Relaxed structures from a DFT study of the aqueous equilibrium HS2O3⁻ ⇌ S2O3²⁻ + H⁺; ligand, in any protonation state: thiosulfate

They can include metastable forms and fragments. Learned potentials proposed many of the starting structures.

A dissolved species (3 O and 2 S atoms, charge -2, singlet), relaxed in B3LYP-D4 in a continuum of water:
5
pbc="F F F"
S -1.698 -0.884 0.209
S 0.102 0.053 -0.012
O 0.153 0.699 -1.354
O 0.25 1.085 1.051
O 1.193 -0.953 0.107

A dissolved species with 12 outer waters (24 H, 15 O and 2 S atoms, charge -2, singlet), relaxed in B3LYP-D4 in a continuum of water:
41
pbc="F F F"
S -1.346 -2.513 0.458
S 0.519 -1.717 0.369
O 0.552 -0.639 -0.663
O 0.866 -1.129 1.693
O 1.484 -2.777 0.012
O -0.674 1.835 -1.055
H -1.647 1.704 -1.118
H -0.317 0.945 -0.841
O 1.818 -4.734 2.039
H 1.521 -4.185 2.795
H 1.729 -4.121 1.279
O 0.039 -0.819 -3.385
H 0.307 0.106 -3.574
H 0.3 -0.921 -2.443
O -2.525 -1.215 -2.318
H -1.705 -1.016 -2.828
H -2.184 -1.658 -1.507
O 0.304 3.052 1.204
H -0.093 2.726 0.361
H 0.019 2.363 1.854
O -0.602 0.975 2.778
H -1.477 0.804 2.358
H -0.046 0.243 2.429
O 2.936 2.684 0.617
H 3.277 3.549 0.343
H 1.986 2.849 0.862
O 0.966 1.888 -3.316
H 1.733 1.589 -2.776
H 0.276 2.019 -2.627
O 2.809 0.841 -1.463
H 2.102 0.241 -1.143
H 2.891 1.514 -0.746
O -2.92 0.157 1.459
H -2.469 -0.676 1.186
H -3.144 0.587 0.606
O -3.324 1.097 -1.163
H -3.129 0.26 -1.665
H -4.069 1.523 -1.613
O 0.853 -2.801 3.896
H 0.849 -2.16 3.148
H 1.534 -2.471 4.502

A dissolved species with 12 outer waters (24 H, 15 O and 2 S atoms, charge -2, singlet), relaxed in B3LYP-D4 in a continuum of water:
41
pbc="F F F"
S -1.514 -2.141 -0.229
S 0.126 -0.981 -0.158
O 0.331 -0.288 -1.456
O -0.026 0.037 0.932
O 1.319 -1.823 0.143
O -1.942 2.006 0.737
H -2.604 1.528 0.183
H -1.236 1.329 0.86
O 2.055 -6.226 0.105
H 1.621 -5.502 0.619
H 2.38 -6.842 0.778
O -3.449 0.417 -0.988
H -2.909 0.741 -1.746
H -2.973 -0.401 -0.72
O 0.848 -4.166 1.496
H 1.05 -3.32 1.03
H -0.117 -4.236 1.42
O -0.686 3.448 -1.324
H 0.231 3.085 -1.308
H -1.121 3.039 -0.541
O 2.19 1.73 1.376
H 2.821 0.998 1.54
H 1.342 1.245 1.29
O -1.517 1.26 -2.832
H -1.288 2.127 -2.417
H -0.885 0.639 -2.402
O 3.295 -0.838 1.815
H 2.671 -1.224 1.157
H 4.144 -1.277 1.663
O -2.996 2.71 3.179
H -2.416 3.408 3.518
H -2.606 2.466 2.303
O 1.788 2.138 -1.367
H 1.345 1.27 -1.483
H 2.084 2.105 -0.429
O 0.893 -0.811 3.479
H 0.457 -0.526 2.649
H 1.822 -0.914 3.203
O -1.17 1.32 -5.559
H -2.051 1.172 -5.935
H -1.309 1.297 -4.581

A dissolved species with 12 outer waters (24 H, 15 O and 2 S atoms, charge -2, singlet), relaxed in B3LYP-D4 in a continuum of water:
41
pbc="F F F"
S -2.297 0.917 0.804
S -0.648 -0.202 1.198
O 0.338 -0.054 0.097
O -0.031 0.273 2.464
O -1.045 -1.628 1.326
O 2.747 0.749 2.23
H 3.047 0.332 1.389
H 1.781 0.584 2.274
O -1.325 2.444 -1.888
H -1.873 3.236 -1.997
H -1.633 2.032 -1.043
O -3.349 -1.172 -1.539
H -2.706 -1.91 -1.427
H -3.104 -0.545 -0.823
O 1.309 2.344 -0.898
H 1.031 1.553 -0.386
H 0.477 2.592 -1.353
O -1.79 0.17 -3.47
H -1.648 1.032 -3.019
H -2.421 -0.3 -2.877
O 3.906 -0.646 4.29
H 3.501 -0.13 3.549
H 4.664 -0.114 4.573
O 2.705 0.501 -2.451
H 1.966 -0.13 -2.598
H 2.26 1.267 -2.017
O 0.409 -1.162 -2.408
H 0.357 -0.791 -1.497
H -0.32 -0.696 -2.885
O 3.729 -0.478 -0.072
H 3.412 -0.139 -0.946
H 4.695 -0.415 -0.114
O -3.689 -2.55 1.457
H -2.782 -2.177 1.464
H -4.032 -2.293 0.587
O -1.43 2.078 4.04
H -0.912 1.432 3.511
H -2.185 2.275 3.464
O -1.303 -3.048 -1.108
H -0.657 -2.579 -1.678
H -1.155 -2.65 -0.224
